Relaxed surfaces of Hf3O (R-3c)

Miller indices refer to the conventional cell with roughly a = 5.6 Å, c = 15.4 Å. A slab's termination, or an adsorbate's site, needn't be the most stable one. Unless it was free, the lattice is the bulk crystal's, which may come from another functional.

A (11-23) slab with OH added as an adsorbate (1 H, 48 Hf and 17 O atoms), relaxed in r2SCAN with the first 33 atoms held:
66
Lattice="9.6521 0 0 -3.2174 11.6193 0 0 0 24.7799" pbc="T T F"
O 6.433 4.981 6.483
Hf 6.532 6.871 7.247
Hf 4.854 1.079 7.348
O 0.048 2.658 7.273
O -1.578 8.507 7.288
Hf 1.619 1.115 7.373
Hf 8.073 1.067 7.398
Hf -0.003 6.931 7.415
Hf 3.213 6.931 7.393
Hf 8.044 4.229 7.562
Hf 1.537 4.248 7.745
Hf 4.878 4.302 7.671
Hf -0.065 10.07 7.743
Hf 3.223 10.121 7.694
Hf 6.48 10.106 7.784
O 3.204 0.437 8.696
O 1.567 6.222 8.721
Hf -0.018 2.421 9.689
Hf 3.255 2.448 9.689
Hf 6.449 2.452 9.653
Hf 4.804 8.238 9.696
Hf -1.611 8.256 9.704
Hf 1.621 8.259 9.702
O 4.825 4.022 9.888
O 3.227 9.824 9.903
Hf 3.198 5.561 10.096
Hf 6.422 5.604 10.125
Hf -1.567 11.397 10.15
Hf 1.615 11.384 10.082
Hf -0.004 5.555 10.162
Hf 4.8 11.398 10.163
O 6.432 7.574 11.118
O 8.046 1.781 11.162
Hf 4.834 3.801 12.119
Hf 8.052 3.752 12.147
Hf 6.463 9.576 12.122
Hf 1.625 3.803 12.179
Hf -0.01 9.608 12.217
Hf 3.172 9.584 12.154
O -0.01 5.336 12.387
O -1.605 11.151 12.366
Hf 0.022 1.116 12.576
Hf 3.197 1.095 12.584
Hf 6.439 1.102 12.563
Hf -1.637 6.886 12.603
Hf 1.558 6.912 12.616
Hf 4.835 6.93 12.584
O 3.253 3.124 13.556
O 1.61 8.932 13.607
Hf 4.818 10.873 14.447
Hf 3.278 5.098 14.517
Hf 1.695 10.934 14.548
Hf -0.074 5.064 14.604
Hf -1.72 10.871 14.569
Hf 6.423 5.145 14.729
Hf 1.606 2.416 14.889
Hf 4.823 2.415 14.861
Hf -0.132 8.247 14.901
Hf 3.22 8.205 14.949
Hf 6.38 8.287 14.918
O 6.398 0.855 14.988
Hf 7.932 2.476 15.028
O 4.758 6.69 14.998
O 8.032 4.364 15.788
O 1.544 9.12 16.061
H 1.499 9.277 17.009

A (11-23) slab with N added as an adsorbate (48 Hf, 1 N and 16 O atoms), relaxed in r2SCAN with the first 33 atoms held:
65
Lattice="9.6521 0 0 -3.2174 11.6193 0 0 0 24.7799" pbc="T T F"
O 6.433 4.981 6.483
Hf 6.532 6.871 7.247
Hf 4.854 1.079 7.348
O 0.048 2.658 7.273
O -1.578 8.507 7.288
Hf 1.619 1.115 7.373
Hf 8.073 1.067 7.398
Hf -0.003 6.931 7.415
Hf 3.213 6.931 7.393
Hf 8.044 4.229 7.562
Hf 1.537 4.248 7.745
Hf 4.878 4.302 7.671
Hf -0.065 10.07 7.743
Hf 3.223 10.121 7.694
Hf 6.48 10.106 7.784
O 3.204 0.437 8.696
O 1.567 6.222 8.721
Hf -0.018 2.421 9.689
Hf 3.255 2.448 9.689
Hf 6.449 2.452 9.653
Hf 4.804 8.238 9.696
Hf -1.611 8.256 9.704
Hf 1.621 8.259 9.702
O 4.825 4.022 9.888
O 3.227 9.824 9.903
Hf 3.198 5.561 10.096
Hf 6.422 5.604 10.125
Hf -1.567 11.397 10.15
Hf 1.615 11.384 10.082
Hf -0.004 5.555 10.162
Hf 4.8 11.398 10.163
O 6.432 7.574 11.118
O 8.046 1.781 11.162
Hf 4.799 3.785 12.11
Hf 3.174 9.592 12.129
Hf 6.455 9.58 12.136
Hf 1.607 3.789 12.231
Hf 8.06 3.756 12.151
Hf -0.008 9.584 12.211
O -0.033 5.365 12.434
O -1.615 11.147 12.384
Hf 0.016 1.113 12.591
Hf 3.207 1.091 12.601
Hf 6.451 1.122 12.582
Hf -1.629 6.922 12.558
Hf 1.59 6.914 12.596
Hf 4.826 6.939 12.566
O 3.262 3.102 13.579
O 1.627 8.928 13.609
Hf 3.346 5.114 14.509
Hf 6.414 5.096 14.507
Hf 1.679 10.932 14.535
Hf 4.776 10.866 14.49
Hf -0.105 5.07 14.614
Hf -1.625 10.855 14.585
Hf 8.064 2.403 14.927
Hf 4.863 2.455 14.911
N -1.607 6.661 14.895
Hf -0.026 8.217 14.928
Hf 6.481 8.192 14.905
Hf 3.244 8.26 14.902
O 6.416 0.881 14.989
Hf 1.644 2.482 14.983
O 4.824 6.709 14.998
O 0.001 3.33 15.811

A (11-23) slab (48 Hf and 16 O atoms), relaxed in r2SCAN with the first 33 atoms held:
64
Lattice="9.6521 0 0 -3.2174 11.6193 0 0 0 24.7799" pbc="T T F"
O 6.433 4.981 6.483
Hf 6.532 6.871 7.247
Hf 4.854 1.079 7.348
O 0.048 2.658 7.273
O -1.578 8.507 7.288
Hf 1.619 1.115 7.373
Hf 8.073 1.067 7.398
Hf -0.003 6.931 7.415
Hf 3.213 6.931 7.393
Hf 8.044 4.229 7.562
Hf 1.537 4.248 7.745
Hf 4.878 4.302 7.671
Hf -0.065 10.07 7.743
Hf 3.223 10.121 7.694
Hf 6.48 10.106 7.784
O 3.204 0.437 8.696
O 1.567 6.222 8.721
Hf -0.018 2.421 9.689
Hf 3.255 2.448 9.689
Hf 6.449 2.452 9.653
Hf 4.804 8.238 9.696
Hf -1.611 8.256 9.704
Hf 1.621 8.259 9.702
O 4.825 4.022 9.888
O 3.227 9.824 9.903
Hf 3.198 5.561 10.096
Hf 6.422 5.604 10.125
Hf -1.567 11.397 10.15
Hf 1.615 11.384 10.082
Hf -0.004 5.555 10.162
Hf 4.8 11.398 10.163
O 6.432 7.574 11.118
O 8.046 1.781 11.162
Hf 4.798 3.782 12.111
Hf 3.174 9.588 12.127
Hf 6.468 9.582 12.121
Hf 1.604 3.778 12.215
Hf 8.061 3.76 12.163
Hf 0.003 9.591 12.208
O -0.024 5.356 12.409
O -1.613 11.15 12.386
Hf 0.014 1.114 12.587
Hf 3.209 1.09 12.591
Hf 6.455 1.117 12.582
Hf -1.604 6.935 12.575
Hf 1.582 6.908 12.592
Hf 4.857 6.947 12.58
O 3.254 3.096 13.573
O 1.631 8.921 13.587
Hf 3.308 5.106 14.495
Hf 6.351 5.051 14.486
Hf 4.792 10.844 14.485
Hf 1.681 10.918 14.541
Hf 0.007 5.034 14.593
Hf -1.61 10.85 14.589
Hf 4.863 2.45 14.905
Hf 8.063 2.388 14.943
Hf 3.231 8.237 14.896
Hf 6.467 8.25 14.879
O 6.415 0.873 14.983
Hf 1.651 2.463 14.988
O 4.815 6.692 14.979
Hf 0 8.277 14.966
O 0 3.306 15.813

A (11-23) slab with H added as an adsorbate (1 H, 48 Hf and 16 O atoms), relaxed in r2SCAN with the first 33 atoms held:
65
Lattice="9.6521 0 0 -3.2174 11.6193 0 0 0 24.7799" pbc="T T F"
O 6.433 4.981 6.483
Hf 6.532 6.871 7.247
Hf 4.854 1.079 7.348
O 0.048 2.658 7.273
O -1.578 8.507 7.288
Hf 1.619 1.115 7.373
Hf 8.073 1.067 7.398
Hf -0.003 6.931 7.415
Hf 3.213 6.931 7.393
Hf 8.044 4.229 7.562
Hf 1.537 4.248 7.745
Hf 4.878 4.302 7.671
Hf -0.065 10.07 7.743
Hf 3.223 10.121 7.694
Hf 6.48 10.106 7.784
O 3.204 0.437 8.696
O 1.567 6.222 8.721
Hf -0.018 2.421 9.689
Hf 3.255 2.448 9.689
Hf 6.449 2.452 9.653
Hf 4.804 8.238 9.696
Hf -1.611 8.256 9.704
Hf 1.621 8.259 9.702
O 4.825 4.022 9.888
O 3.227 9.824 9.903
Hf 3.198 5.561 10.096
Hf 6.422 5.604 10.125
Hf -1.567 11.397 10.15
Hf 1.615 11.384 10.082
Hf -0.004 5.555 10.162
Hf 4.8 11.398 10.163
O 6.432 7.574 11.118
O 8.046 1.781 11.162
Hf 4.798 3.785 12.11
Hf 3.164 9.588 12.127
Hf 6.466 9.577 12.129
Hf 1.604 3.78 12.213
Hf 8.062 3.761 12.166
Hf 0.005 9.591 12.195
O -0.026 5.354 12.41
O -1.612 11.15 12.385
Hf 0.015 1.11 12.586
Hf 3.212 1.09 12.587
Hf 6.459 1.114 12.584
Hf -1.604 6.936 12.581
Hf 1.586 6.899 12.582
Hf 4.848 6.948 12.574
O 3.253 3.091 13.572
O 1.626 8.911 13.588
Hf 6.355 5.048 14.486
Hf 3.306 5.105 14.493
Hf 4.789 10.831 14.477
Hf 1.681 10.917 14.54
Hf 0.012 5.031 14.598
Hf -1.616 10.861 14.565
Hf 4.865 2.448 14.904
Hf 8.065 2.384 14.946
Hf 3.225 8.239 14.903
Hf 6.443 8.223 14.904
Hf 0.016 8.255 14.926
O 6.422 0.869 14.981
Hf 1.655 2.453 14.989
O 4.82 6.697 14.969
O 0.004 3.299 15.812
H -1.62 9.158 15.831

A (11-23) slab with H added as an adsorbate (1 H, 48 Hf and 16 O atoms), relaxed in r2SCAN with the first 33 atoms held:
65
Lattice="9.6521 0 0 -3.2174 11.6193 0 0 0 24.7799" pbc="T T F"
O 6.433 4.981 6.483
Hf 6.532 6.871 7.247
Hf 4.854 1.079 7.348
O 0.048 2.658 7.273
O -1.578 8.507 7.288
Hf 1.619 1.115 7.373
Hf 8.073 1.067 7.398
Hf -0.003 6.931 7.415
Hf 3.213 6.931 7.393
Hf 8.044 4.229 7.562
Hf 1.537 4.248 7.745
Hf 4.878 4.302 7.671
Hf -0.065 10.07 7.743
Hf 3.223 10.121 7.694
Hf 6.48 10.106 7.784
O 3.204 0.437 8.696
O 1.567 6.222 8.721
Hf -0.018 2.421 9.689
Hf 3.255 2.448 9.689
Hf 6.449 2.452 9.653
Hf 4.804 8.238 9.696
Hf -1.611 8.256 9.704
Hf 1.621 8.259 9.702
O 4.825 4.022 9.888
O 3.227 9.824 9.903
Hf 3.198 5.561 10.096
Hf 6.422 5.604 10.125
Hf -1.567 11.397 10.15
Hf 1.615 11.384 10.082
Hf -0.004 5.555 10.162
Hf 4.8 11.398 10.163
O 6.432 7.574 11.118
O 8.046 1.781 11.162
Hf 4.798 3.785 12.109
Hf 3.176 9.59 12.137
Hf 6.464 9.586 12.116
Hf 1.603 3.778 12.211
Hf 8.059 3.762 12.164
Hf -0.006 9.593 12.211
O -0.027 5.358 12.409
O -1.608 11.149 12.375
Hf 0.015 1.111 12.591
Hf 3.208 1.083 12.594
Hf 6.463 1.111 12.581
Hf -1.609 6.937 12.575
Hf 1.578 6.91 12.6
Hf 4.855 6.943 12.573
O 3.253 3.089 13.569
O 1.626 8.935 13.569
Hf 3.3 5.102 14.488
Hf 6.34 5.058 14.483
Hf 4.813 10.844 14.478
Hf 0.007 5.035 14.596
Hf -1.64 10.835 14.583
Hf 1.678 10.92 14.551
Hf 4.857 2.441 14.902
Hf 8.057 2.388 14.942
Hf 3.218 8.218 14.915
Hf 6.446 8.259 14.891
O 6.41 0.875 14.984
Hf 1.644 2.457 14.984
O 4.797 6.699 14.975
Hf -0.005 8.271 14.956
O -0.006 3.306 15.81
H 1.642 9.125 15.949

A (11-23) slab with F added as an adsorbate (1 F, 48 Hf and 16 O atoms), relaxed in r2SCAN with the first 33 atoms held:
65
Lattice="9.6521 0 0 -3.2174 11.6193 0 0 0 24.7799" pbc="T T F"
O 6.433 4.981 6.483
Hf 6.532 6.871 7.247
Hf 4.854 1.079 7.348
O 0.048 2.658 7.273
O -1.578 8.507 7.288
Hf 1.619 1.115 7.373
Hf 8.073 1.067 7.398
Hf -0.003 6.931 7.415
Hf 3.213 6.931 7.393
Hf 8.044 4.229 7.562
Hf 1.537 4.248 7.745
Hf 4.878 4.302 7.671
Hf -0.065 10.07 7.743
Hf 3.223 10.121 7.694
Hf 6.48 10.106 7.784
O 3.204 0.437 8.696
O 1.567 6.222 8.721
Hf -0.018 2.421 9.689
Hf 3.255 2.448 9.689
Hf 6.449 2.452 9.653
Hf 4.804 8.238 9.696
Hf -1.611 8.256 9.704
Hf 1.621 8.259 9.702
O 4.825 4.022 9.888
O 3.227 9.824 9.903
Hf 3.198 5.561 10.096
Hf 6.422 5.604 10.125
Hf -1.567 11.397 10.15
Hf 1.615 11.384 10.082
Hf -0.004 5.555 10.162
Hf 4.8 11.398 10.163
O 6.432 7.574 11.118
O 8.046 1.781 11.162
Hf 4.828 3.798 12.114
Hf 3.168 9.573 12.127
Hf 6.463 9.572 12.137
Hf 1.628 3.796 12.176
Hf 8.059 3.753 12.155
Hf -0.007 9.588 12.201
O 0 5.332 12.39
O -1.616 11.152 12.37
Hf 0.033 1.114 12.576
Hf 3.212 1.096 12.572
Hf 6.447 1.101 12.573
Hf -1.621 6.907 12.648
Hf 1.575 6.896 12.578
Hf 4.837 6.931 12.577
O 3.258 3.122 13.558
O 1.618 8.906 13.577
Hf 3.289 5.104 14.522
Hf -1.596 10.924 14.54
Hf 1.683 10.902 14.521
Hf 4.767 10.853 14.461
Hf -0.05 5.049 14.605
Hf 6.437 5.107 14.702
Hf 1.604 2.419 14.882
Hf 4.837 2.415 14.862
Hf 3.203 8.238 14.911
Hf 6.381 8.222 14.909
Hf 0.026 8.252 14.921
O 6.419 0.84 14.984
O 4.777 6.7 14.984
Hf 7.957 2.48 15.054
O 8.045 4.376 15.8
F -1.638 9.046 16.032

A (11-23) slab with F added as an adsorbate (1 F, 48 Hf and 16 O atoms), relaxed in r2SCAN with the first 33 atoms held:
65
Lattice="9.6521 0 0 -3.2174 11.6193 0 0 0 24.7799" pbc="T T F"
O 6.433 4.981 6.483
Hf 6.532 6.871 7.247
Hf 4.854 1.079 7.348
O 0.048 2.658 7.273
O -1.578 8.507 7.288
Hf 1.619 1.115 7.373
Hf 8.073 1.067 7.398
Hf -0.003 6.931 7.415
Hf 3.213 6.931 7.393
Hf 8.044 4.229 7.562
Hf 1.537 4.248 7.745
Hf 4.878 4.302 7.671
Hf -0.065 10.07 7.743
Hf 3.223 10.121 7.694
Hf 6.48 10.106 7.784
O 3.204 0.437 8.696
O 1.567 6.222 8.721
Hf -0.018 2.421 9.689
Hf 3.255 2.448 9.689
Hf 6.449 2.452 9.653
Hf 4.804 8.238 9.696
Hf -1.611 8.256 9.704
Hf 1.621 8.259 9.702
O 4.825 4.022 9.888
O 3.227 9.824 9.903
Hf 3.198 5.561 10.096
Hf 6.422 5.604 10.125
Hf -1.567 11.397 10.15
Hf 1.615 11.384 10.082
Hf -0.004 5.555 10.162
Hf 4.8 11.398 10.163
O 6.432 7.574 11.118
O 8.046 1.781 11.162
Hf 4.827 3.804 12.107
Hf 3.167 9.563 12.119
Hf 6.472 9.583 12.113
Hf 1.626 3.778 12.211
Hf 8.041 3.758 12.152
Hf -0.014 9.593 12.205
O -0.004 5.327 12.387
O -1.618 11.149 12.419
Hf 6.444 1.088 12.539
Hf 0.02 1.137 12.6
Hf 3.204 1.087 12.596
Hf -1.613 6.905 12.619
Hf 1.582 6.895 12.592
Hf 4.863 6.937 12.6
O 3.264 3.149 13.574
O 1.618 8.912 13.579
Hf 4.748 10.837 14.45
Hf 3.308 5.122 14.543
Hf 1.698 10.912 14.502
Hf 0.002 5.061 14.601
Hf -1.618 10.903 14.671
Hf 4.912 2.46 14.82
Hf 6.497 5.123 14.752
Hf 3.213 8.242 14.909
Hf -0.026 8.275 14.927
Hf 6.43 8.282 14.867
O 6.435 0.865 14.965
Hf 1.798 2.337 15.029
Hf 7.982 2.468 14.958
O 4.807 6.707 15.01
O 8.145 4.332 15.794
F 1.57 0.676 16.279

A (11-23) slab with F added as an adsorbate (1 F, 48 Hf and 16 O atoms), relaxed in r2SCAN with the first 33 atoms held:
65
Lattice="9.6521 0 0 -3.2174 11.6193 0 0 0 24.7799" pbc="T T F"
O 6.433 4.981 6.483
Hf 6.532 6.871 7.247
Hf 4.854 1.079 7.348
O 0.048 2.658 7.273
O -1.578 8.507 7.288
Hf 1.619 1.115 7.373
Hf 8.073 1.067 7.398
Hf -0.003 6.931 7.415
Hf 3.213 6.931 7.393
Hf 8.044 4.229 7.562
Hf 1.537 4.248 7.745
Hf 4.878 4.302 7.671
Hf -0.065 10.07 7.743
Hf 3.223 10.121 7.694
Hf 6.48 10.106 7.784
O 3.204 0.437 8.696
O 1.567 6.222 8.721
Hf -0.018 2.421 9.689
Hf 3.255 2.448 9.689
Hf 6.449 2.452 9.653
Hf 4.804 8.238 9.696
Hf -1.611 8.256 9.704
Hf 1.621 8.259 9.702
O 4.825 4.022 9.888
O 3.227 9.824 9.903
Hf 3.198 5.561 10.096
Hf 6.422 5.604 10.125
Hf -1.567 11.397 10.15
Hf 1.615 11.384 10.082
Hf -0.004 5.555 10.162
Hf 4.8 11.398 10.163
O 6.432 7.574 11.118
O 8.046 1.781 11.162
Hf 4.817 3.791 12.107
Hf 3.173 9.585 12.124
Hf 6.459 9.58 12.11
Hf 8.064 3.748 12.16
Hf 1.615 3.804 12.194
Hf -0.005 9.579 12.216
O -0.003 5.331 12.436
O -1.626 11.145 12.377
Hf 0.027 1.114 12.578
Hf 3.2 1.089 12.581
Hf 6.443 1.105 12.582
Hf -1.611 6.916 12.61
Hf 1.572 6.903 12.613
Hf 4.858 6.927 12.567
O 3.248 3.129 13.554
O 1.627 8.932 13.6
Hf 3.307 5.109 14.51
Hf 1.674 10.911 14.542
Hf 4.792 10.87 14.51
Hf -1.566 10.848 14.585
Hf -0.058 5.123 14.699
Hf 6.411 5.085 14.658
Hf 6.483 8.279 14.842
Hf 1.593 2.429 14.879
Hf 4.821 2.418 14.862
Hf 3.286 8.269 14.883
O 6.416 0.863 14.994
Hf 7.954 2.508 15.048
O 4.821 6.698 14.977
Hf 0.104 8.196 15.061
O 7.967 4.381 15.825
F -0.057 6.584 16.331

A (11-23) slab with S added as an adsorbate (48 Hf, 16 O and 1 S atoms), relaxed in r2SCAN with the first 33 atoms held:
65
Lattice="9.6521 0 0 -3.2174 11.6193 0 0 0 24.7799" pbc="T T F"
O 6.433 4.981 6.483
Hf 6.532 6.871 7.247
Hf 4.854 1.079 7.348
O 0.048 2.658 7.273
O -1.578 8.507 7.288
Hf 1.619 1.115 7.373
Hf 8.073 1.067 7.398
Hf -0.003 6.931 7.415
Hf 3.213 6.931 7.393
Hf 8.044 4.229 7.562
Hf 1.537 4.248 7.745
Hf 4.878 4.302 7.671
Hf -0.065 10.07 7.743
Hf 3.223 10.121 7.694
Hf 6.48 10.106 7.784
O 3.204 0.437 8.696
O 1.567 6.222 8.721
Hf -0.018 2.421 9.689
Hf 3.255 2.448 9.689
Hf 6.449 2.452 9.653
Hf 4.804 8.238 9.696
Hf -1.611 8.256 9.704
Hf 1.621 8.259 9.702
O 4.825 4.022 9.888
O 3.227 9.824 9.903
Hf 3.198 5.561 10.096
Hf 6.422 5.604 10.125
Hf -1.567 11.397 10.15
Hf 1.615 11.384 10.082
Hf -0.004 5.555 10.162
Hf 4.8 11.398 10.163
O 6.432 7.574 11.118
O 8.046 1.781 11.162
Hf 4.841 3.798 12.115
Hf 3.179 9.589 12.127
Hf 6.449 9.569 12.13
Hf 1.628 3.794 12.18
Hf 8.057 3.75 12.158
Hf -0.005 9.588 12.195
O 0 5.33 12.389
O -1.626 11.14 12.381
Hf 0.029 1.099 12.547
Hf 3.217 1.09 12.587
Hf 6.447 1.099 12.585
Hf -1.623 6.901 12.622
Hf 1.575 6.908 12.583
Hf 4.844 6.926 12.586
O 3.259 3.143 13.549
O 1.626 8.916 13.578
Hf 3.285 5.122 14.529
Hf 1.66 10.903 14.526
Hf -0.046 5.065 14.603
Hf -1.581 10.852 14.589
Hf 4.762 10.882 14.585
Hf 6.443 5.144 14.741
Hf 1.68 2.45 14.918
Hf 4.836 2.438 14.864
Hf 3.216 8.248 14.901
Hf -0.014 8.272 14.936
Hf 6.404 8.274 14.866
O 6.365 0.869 15.005
O 4.775 6.705 15.005
Hf 7.921 2.495 15.064
O 8.07 4.407 15.802
S -0.019 0.779 15.943

A (11-23) slab with S added as an adsorbate (48 Hf, 16 O and 1 S atoms), relaxed in r2SCAN with the first 33 atoms held:
65
Lattice="9.6521 0 0 -3.2174 11.6193 0 0 0 24.7799" pbc="T T F"
O 6.433 4.981 6.483
Hf 6.532 6.871 7.247
Hf 4.854 1.079 7.348
O 0.048 2.658 7.273
O -1.578 8.507 7.288
Hf 1.619 1.115 7.373
Hf 8.073 1.067 7.398
Hf -0.003 6.931 7.415
Hf 3.213 6.931 7.393
Hf 8.044 4.229 7.562
Hf 1.537 4.248 7.745
Hf 4.878 4.302 7.671
Hf -0.065 10.07 7.743
Hf 3.223 10.121 7.694
Hf 6.48 10.106 7.784
O 3.204 0.437 8.696
O 1.567 6.222 8.721
Hf -0.018 2.421 9.689
Hf 3.255 2.448 9.689
Hf 6.449 2.452 9.653
Hf 4.804 8.238 9.696
Hf -1.611 8.256 9.704
Hf 1.621 8.259 9.702
O 4.825 4.022 9.888
O 3.227 9.824 9.903
Hf 3.198 5.561 10.096
Hf 6.422 5.604 10.125
Hf -1.567 11.397 10.15
Hf 1.615 11.384 10.082
Hf -0.004 5.555 10.162
Hf 4.8 11.398 10.163
O 6.432 7.574 11.118
O 8.046 1.781 11.162
Hf 4.822 3.798 12.11
Hf 3.173 9.581 12.122
Hf 6.463 9.573 12.139
Hf 8.064 3.75 12.155
Hf 1.625 3.793 12.168
Hf -0.008 9.584 12.209
O 0 5.333 12.395
O -1.624 11.149 12.384
Hf 0.027 1.111 12.583
Hf 3.213 1.092 12.573
Hf 6.445 1.107 12.574
Hf -1.619 6.908 12.644
Hf 1.573 6.896 12.581
Hf 4.841 6.924 12.57
O 3.254 3.121 13.55
O 1.631 8.908 13.561
Hf 3.286 5.105 14.516
Hf 1.692 10.9 14.506
Hf 4.741 10.855 14.463
Hf -0.057 5.038 14.605
Hf -1.566 10.9 14.575
Hf 6.43 5.089 14.677
Hf 1.602 2.442 14.877
Hf 4.833 2.417 14.857
Hf 3.218 8.246 14.901
Hf 6.365 8.225 14.931
O 6.417 0.852 14.989
O 4.775 6.682 14.984
Hf 0.077 8.252 14.988
Hf 7.959 2.491 15.053
O 8.036 4.393 15.805
S -1.661 9.174 16.519

A (0001) slab (12 Hf and 4 O atoms), relaxed in RPBE with the first 9 atoms held:
16
Lattice="5.64 0 0 -2.82 4.8844 0 0 0 24.0511" pbc="T T F"
O 0 0 6.563
Hf 1.813 0.022 7.591
Hf 4.715 1.56 7.591
Hf 1.932 3.303 7.591
O 2.82 1.628 8.836
Hf 3.739 0 10.129
Hf 0.951 1.646 10.129
Hf -1.869 3.238 10.129
O 0 3.256 11.422
Hf -0.916 1.634 12.76
Hf 1.863 3.274 12.76
Hf -0.947 4.861 12.76
O 0 0 13.996
Hf 3.756 0.015 15.254
Hf 0.955 1.624 15.254
Hf 3.749 3.246 15.254

A (0001) slab with CO added as an adsorbate (1 C, 12 Hf and 5 O atoms), relaxed in RPBE with the first 9 atoms held:
18
Lattice="5.64 0 0 -2.82 4.8844 0 0 0 24.0511" pbc="T T F"
O 0 0 6.563
Hf 1.813 0.022 7.591
Hf 4.715 1.56 7.591
Hf 1.932 3.303 7.591
O 2.82 1.628 8.836
Hf 3.739 0 10.129
Hf 0.951 1.646 10.129
Hf -1.869 3.238 10.129
O 0 3.256 11.422
Hf -0.937 1.64 12.717
Hf 1.891 3.256 12.693
Hf -0.964 4.819 12.766
O 2.8 4.843 14.006
Hf 3.742 0.071 15.243
Hf 0.914 1.638 15.238
Hf 3.678 3.329 15.55
C 1.811 3.307 16.487
O 0.406 3.302 16.641

A (0001) slab with CO added as an adsorbate (1 C, 12 Hf and 5 O atoms), relaxed in RPBE with the first 9 atoms held:
18
Lattice="5.64 0 0 -2.82 4.8844 0 0 0 24.0511" pbc="T T F"
O 0 0 6.563
Hf 1.813 0.022 7.591
Hf 4.715 1.56 7.591
Hf 1.932 3.303 7.591
O 2.82 1.628 8.836
Hf 3.739 0 10.129
Hf 0.951 1.646 10.129
Hf -1.869 3.238 10.129
O 0 3.256 11.422
Hf -0.931 1.63 12.739
Hf -0.942 4.87 12.732
Hf 1.868 3.312 12.756
O 5.621 0.014 14.007
Hf 0.995 1.659 15.238
Hf -1.822 3.275 15.264
Hf 3.75 0.126 15.506
C 2.838 1.697 16.514
O 2.15 2.9 16.728
